Relaxed structures from a DFT study of gaseous WPhCl5; name: pentachloro(phenyl)tungsten

They can include metastable forms and fragments. An ion may have rearranged or come apart. Learned potentials proposed many of the starting structures.

The neutral form of WPhCl5 (6 C, 5 Cl, 5 H and 1 W atoms, singlet), relaxed in ωB97X-D3(BJ):
17
pbc="F F F"
W -0.111 1.396 1.867
C 0.067 -1.287 0.295
C 0.278 -2.097 -0.819
C 0.267 -1.545 -2.101
C 0.045 -0.176 -2.259
C -0.166 0.633 -1.143
C -0.147 0.098 0.16
H 0.074 -1.747 1.285
H 0.446 -3.169 -0.682
H 0.425 -2.182 -2.976
H 0.029 0.268 -3.257
H -0.345 1.698 -1.298
Cl -1.797 2.48 0.767
Cl -1.466 -0.209 2.785
Cl 1.37 2.826 0.921
Cl 1.692 0.344 2.749
Cl -0.659 2.669 3.707

The cation of WPhCl5 (6 C, 5 Cl, 5 H and 1 W atoms, charge +1, doublet), relaxed in ωB97X-D3(BJ):
17
pbc="F F F"
W 2.264 0.21 0.812
C -0.803 0.991 0.424
C -1.997 0.992 -0.263
C -2.319 -0.084 -1.118
C -1.436 -1.175 -1.262
C -0.239 -1.188 -0.58
C 0.166 -0.046 0.193
H -0.577 1.804 1.113
H -2.702 1.815 -0.128
H -3.281 -0.092 -1.64
H -1.708 -2.021 -1.898
H 0.421 -2.051 -0.666
Cl 2.693 1.196 -1.149
Cl 1.84 2.256 1.638
Cl 2.858 -1.733 -0.149
Cl 3.932 -0.026 2.29
Cl 0.888 -0.849 2.382

The anion of WPhCl5 (6 C, 5 Cl, 5 H and 1 W atoms, charge -1, doublet), relaxed in ωB97X-D3(BJ):
17
pbc="F F F"
W -0.575 0.994 2.068
C 0.261 -1.292 0.058
C 0.602 -1.886 -1.16
C 0.65 -1.12 -2.328
C 0.347 0.242 -2.257
C 0.002 0.823 -1.033
C -0.048 0.077 0.159
H 0.234 -1.914 0.956
H 0.835 -2.956 -1.196
H 0.921 -1.58 -3.284
H 0.377 0.859 -3.162
H -0.23 1.891 -1.006
Cl 0.899 -0.439 3.188
Cl 1.153 2.449 1.655
Cl -2.227 -0.596 2.193
Cl -2.064 2.444 0.991
Cl -1.138 2.005 4.157

The neutral form of WPhCl4 (6 C, 4 Cl, 5 H and 1 W atoms, doublet), relaxed in ωB97X-D3(BJ):
16
pbc="F F F"
W 0.123 0.34 2.402
C 0.895 -0.846 -0.271
C 0.84 -1.018 -1.653
C -0.122 -0.34 -2.405
C -1.016 0.532 -1.778
C -0.932 0.749 -0.404
C 0.018 0.052 0.371
H 1.628 -1.409 0.31
H 1.539 -1.702 -2.143
H -0.177 -0.492 -3.487
H -1.769 1.064 -2.366
H -1.611 1.462 0.068
Cl -1.884 0.232 3.394
Cl 0.383 -1.929 2.733
Cl 2.219 0.69 3.115
Cl -0.135 2.615 2.115

The cation of WPhCl4 (6 C, 4 Cl, 5 H and 1 W atoms, charge +1, singlet), relaxed in ωB97X-D3(BJ):
16
pbc="F F F"
W 0.103 0.335 2.322
C 1.123 -0.523 -0.31
C 1.048 -0.725 -1.68
C -0.105 -0.345 -2.381
C -1.199 0.234 -1.722
C -1.154 0.431 -0.349
C 0.015 0.055 0.363
H 2.03 -0.801 0.233
H 1.891 -1.174 -2.211
H -0.153 -0.503 -3.463
H -2.091 0.521 -2.283
H -2.015 0.863 0.168
Cl -1.607 -1.044 2.776
Cl 1.457 -1.112 3.323
Cl 1.829 1.765 2.22
Cl -1.174 2.021 2.996

The anion of WPhCl4 (6 C, 4 Cl, 5 H and 1 W atoms, charge -1, triplet), relaxed in ωB97X-D3(BJ):
16
pbc="F F F"
W 0.339 -0.627 2.341
C 0.868 -0.619 -0.676
C 0.687 -0.247 -2.01
C -0.343 0.631 -2.36
C -1.176 1.15 -1.365
C -0.965 0.812 -0.026
C 0.052 -0.089 0.342
H 1.648 -1.341 -0.418
H 1.341 -0.662 -2.784
H -0.498 0.909 -3.408
H -1.984 1.841 -1.631
H -1.593 1.259 0.749
Cl -1.587 -1.064 3.515
Cl 0.478 -2.932 1.709
Cl 2.528 -0.695 3.033
Cl 0.205 1.673 2.991
